Relaxed structures: Fm-3m Pt(110) on R-3c Ti2O3(01-12)

8 cells of Pt(110) on 3 of Ti2O3(01-12), with [1-10] along [01-1-1]; the film is strained by −2.1% and −3.0% in the plane and +4.8% along its normal. The learned potential PET-MAD placed the film on the substrate, for up to three pairs of terminations. DFT then relaxed up to 6 Å on each side of the interface, with the rest of the substrate held and the rest of the film rigid, and the same atoms of each slab alone.

The interface (O72Pt72Ti48), relaxed in r2SCAN+rVV10:
192
Lattice="0 5.4497 0 -15.2701 0 0 0 0 40.32" pbc="T T F"
O -11.894 0.834 6.684
O -6.804 0.834 6.684
O -1.713 0.834 6.684
O -11.008 3.56 6.676
O -5.918 3.56 6.676
O -0.828 3.56 6.676
Ti -12.526 2.543 7.244
Ti -7.436 2.543 7.244
Ti -2.346 2.543 7.244
Ti -10.375 5.265 7.249
Ti -5.285 5.265 7.249
Ti -0.195 5.265 7.249
O -14.295 1.378 7.731
O -9.205 1.378 7.731
O -4.115 1.378 7.731
O -13.697 4.102 7.737
O -8.607 4.102 7.737
O -3.517 4.102 7.737
Ti -12.705 0.233 8.466
Ti -7.615 0.233 8.466
Ti -2.525 0.233 8.466
Ti -10.199 2.956 8.459
Ti -5.109 2.956 8.459
Ti -0.019 2.956 8.459
O -11.928 2.046 9.047
O -6.838 2.046 9.047
O -1.748 2.046 9.047
O -10.978 4.769 9.049
O -5.888 4.769 9.049
O -0.798 4.769 9.049
O -13.521 0.141 10.368
O -8.431 0.141 10.368
O -3.341 0.141 10.368
O -14.473 2.864 10.366
O -9.383 2.864 10.366
O -4.293 2.864 10.366
Ti -12.753 1.969 10.867
Ti -7.663 1.969 10.867
Ti -2.573 1.969 10.867
Ti -15.242 4.691 10.867
Ti -10.152 4.691 10.867
Ti -5.062 4.691 10.867
O -11.124 0.87 11.544
O -6.034 0.87 11.544
O -0.944 0.87 11.544
O -11.781 3.595 11.544
O -6.691 3.595 11.544
O -1.601 3.595 11.544
Ti -10.18 2.497 12.246
Ti -5.09 2.497 12.246
Ti 0 2.497 12.246
Ti -12.725 5.222 12.246
Ti -7.635 5.222 12.246
Ti -2.545 5.222 12.246
O -13.526 1.617 12.712
O -8.436 1.617 12.712
O -3.346 1.617 12.712
O -14.469 4.342 12.712
O -9.379 4.342 12.712
O -4.289 4.342 12.712
O -10.981 2.499 14.088
O -5.891 2.499 14.088
O -0.801 2.499 14.088
O -11.924 5.224 14.088
O -6.834 5.224 14.088
O -1.744 5.224 14.088
Ti -12.725 1.619 14.554
Ti -7.635 1.619 14.554
Ti -2.545 1.619 14.554
Ti -10.18 4.344 14.554
Ti -5.09 4.344 14.554
Ti 0 4.344 14.554
O -14.319 0.504 15.239
O -9.243 0.527 15.21
O -4.142 0.51 15.211
O -8.587 3.228 15.239
O -3.493 3.236 15.211
O -13.662 3.252 15.21
Ti -15.263 2.116 15.947
Ti -5.094 2.107 15.929
Ti -7.644 4.84 15.947
Ti -2.54 4.832 15.931
Ti -10.197 2.121 15.978
Ti -12.711 4.848 15.979
O -6.824 1.211 16.432
O -1.739 1.216 16.425
O -5.898 3.94 16.424
O -0.811 3.936 16.434
O -10.97 3.968 16.45
O -11.936 1.243 16.451
O -14.389 2.183 17.625
O -8.52 4.907 17.624
O -4.243 2.166 17.659
O -3.393 4.889 17.661
O -9.353 2.157 17.768
O -13.556 4.879 17.766
Ti -5.017 4.048 18.249
Ti -12.815 1.347 18.31
Ti -7.671 1.33 18.282
Ti -2.622 1.323 18.25
Ti -15.235 4.054 18.286
Ti -10.099 4.074 18.306
O -11.211 0.118 19.006
O -6.104 0.061 19.006
O -1.053 0.086 19.021
O -11.704 2.838 19.007
O -6.588 2.811 19.018
O -1.534 2.784 19.01
O -8.432 0.688 19.848
O -3.478 0.741 19.838
O -4.167 3.465 19.837
O -13.769 0.755 19.937
Ti -10.159 1.649 19.948
O -14.474 3.411 19.85
O -9.146 3.483 19.938
Ti -12.742 4.369 19.966
Ti -5.149 1.665 20.061
Ti -2.497 4.388 20.054
Ti -0.261 1.677 20.275
Ti -7.383 4.405 20.267
Pt -10.186 3.606 21.834
Pt -12.793 0.844 21.872
Pt -1.728 0.64 22.026
Pt -5.943 3.362 22.031
Pt -5.884 0.634 22.081
Pt -9.901 0.853 22.136
Pt -1.79 3.362 22.081
Pt -13.053 3.55 22.151
Pt -15.039 2.016 23.236
Pt -7.921 4.739 23.213
Pt -3.835 2.007 23.28
Pt -3.839 4.732 23.284
Pt -7.823 2.033 23.385
Pt -15.125 4.759 23.39
Pt -11.48 2.112 23.814
Pt -11.458 4.834 23.81
Pt -1.917 0.658 24.833
Pt -5.763 3.384 24.832
Pt -5.726 0.657 24.851
Pt -1.951 3.381 24.852
Pt -13.472 0.689 25.05
Pt -9.467 0.683 25.05
Pt -9.47 3.415 25.046
Pt -13.477 3.408 25.055
Pt -3.83 2.032 26.34
Pt -3.848 4.756 26.34
Pt -7.572 2.038 26.405
Pt -0.116 2.039 26.382
Pt -7.561 4.764 26.38
Pt -0.106 4.764 26.407
Pt -11.475 2.051 26.497
Pt -11.469 4.776 26.495
Pt -13.382 0.686 27.878
Pt -9.565 0.686 27.878
Pt -5.747 0.686 27.878
Pt -1.93 0.686 27.878
Pt -13.382 3.411 27.878
Pt -9.565 3.411 27.878
Pt -5.747 3.411 27.878
Pt -1.93 3.411 27.878
Pt -11.474 2.048 29.322
Pt -7.657 2.048 29.322
Pt -3.839 2.048 29.322
Pt -0.022 2.048 29.322
Pt -11.474 4.773 29.322
Pt -7.657 4.773 29.322
Pt -3.839 4.773 29.322
Pt -0.022 4.773 29.322
Pt -13.383 0.685 30.794
Pt -9.566 0.685 30.794
Pt -5.748 0.685 30.794
Pt -1.93 0.685 30.794
Pt -13.383 3.41 30.794
Pt -9.566 3.41 30.794
Pt -5.748 3.41 30.794
Pt -1.93 3.41 30.794
Pt -11.471 2.046 32.306
Pt -7.654 2.046 32.306
Pt -3.836 2.046 32.306
Pt -0.019 2.046 32.306
Pt -11.471 4.77 32.306
Pt -7.654 4.77 32.306
Pt -3.836 4.77 32.306
Pt -0.019 4.77 32.306
Pt -13.379 0.682 33.605
Pt -9.562 0.682 33.605
Pt -5.744 0.682 33.605
Pt -1.927 0.682 33.605
Pt -13.379 3.407 33.605
Pt -9.562 3.407 33.605
Pt -5.744 3.407 33.605
Pt -1.927 3.407 33.605

The strained slab of Fm-3m Pt(110) alone (Pt72), relaxed in r2SCAN+rVV10:
72
Lattice="0 5.4497 0 -15.2701 0 0 0 0 25.6" pbc="T T F"
Pt -12.139 0.65 6.705
Pt -12.139 3.375 6.705
Pt -9.659 0.651 7.539
Pt -9.659 3.376 7.539
Pt -5.505 0.651 7.677
Pt -5.505 3.376 7.677
Pt -14.176 2.013 7.781
Pt -14.177 4.737 7.781
Pt -1.118 0.65 7.957
Pt -1.118 3.375 7.957
Pt -3.405 2.013 8.561
Pt -3.404 4.738 8.56
Pt -7.635 2.013 8.662
Pt -7.635 4.738 8.661
Pt -11.52 2.013 9.026
Pt -11.52 4.738 9.026
Pt -13.513 0.651 10.222
Pt -13.513 3.376 10.222
Pt -9.487 0.651 10.345
Pt -5.76 0.651 10.282
Pt -9.487 3.376 10.345
Pt -5.76 3.376 10.282
Pt -1.889 0.651 10.394
Pt -1.889 3.376 10.394
Pt -15.268 2.014 11.717
Pt -11.507 2.014 11.749
Pt -3.877 2.014 11.708
Pt -15.268 4.738 11.717
Pt -11.507 4.739 11.749
Pt -3.877 4.739 11.708
Pt -7.639 2.014 11.756
Pt -7.64 4.739 11.756
Pt -13.388 0.652 13.183
Pt -9.57 0.652 13.183
Pt -5.753 0.652 13.183
Pt -1.935 0.652 13.183
Pt -13.388 3.377 13.183
Pt -9.57 3.377 13.183
Pt -5.753 3.377 13.183
Pt -1.935 3.377 13.183
Pt -11.48 2.014 14.628
Pt -7.662 2.014 14.628
Pt -3.845 2.014 14.628
Pt -0.027 2.014 14.628
Pt -11.48 4.739 14.628
Pt -7.662 4.739 14.628
Pt -3.845 4.739 14.628
Pt -0.027 4.739 14.628
Pt -13.389 0.651 16.099
Pt -9.571 0.651 16.099
Pt -5.754 0.651 16.099
Pt -1.936 0.651 16.099
Pt -13.389 3.376 16.099
Pt -9.571 3.376 16.099
Pt -5.754 3.376 16.099
Pt -1.936 3.376 16.099
Pt -11.477 2.011 17.612
Pt -7.659 2.011 17.612
Pt -3.842 2.011 17.612
Pt -0.024 2.011 17.612
Pt -11.477 4.736 17.612
Pt -7.659 4.736 17.612
Pt -3.842 4.736 17.612
Pt -0.024 4.736 17.612
Pt -13.385 0.648 18.91
Pt -9.568 0.648 18.91
Pt -5.75 0.648 18.91
Pt -1.933 0.648 18.91
Pt -13.385 3.373 18.91
Pt -9.568 3.373 18.91
Pt -5.75 3.373 18.91
Pt -1.933 3.373 18.91
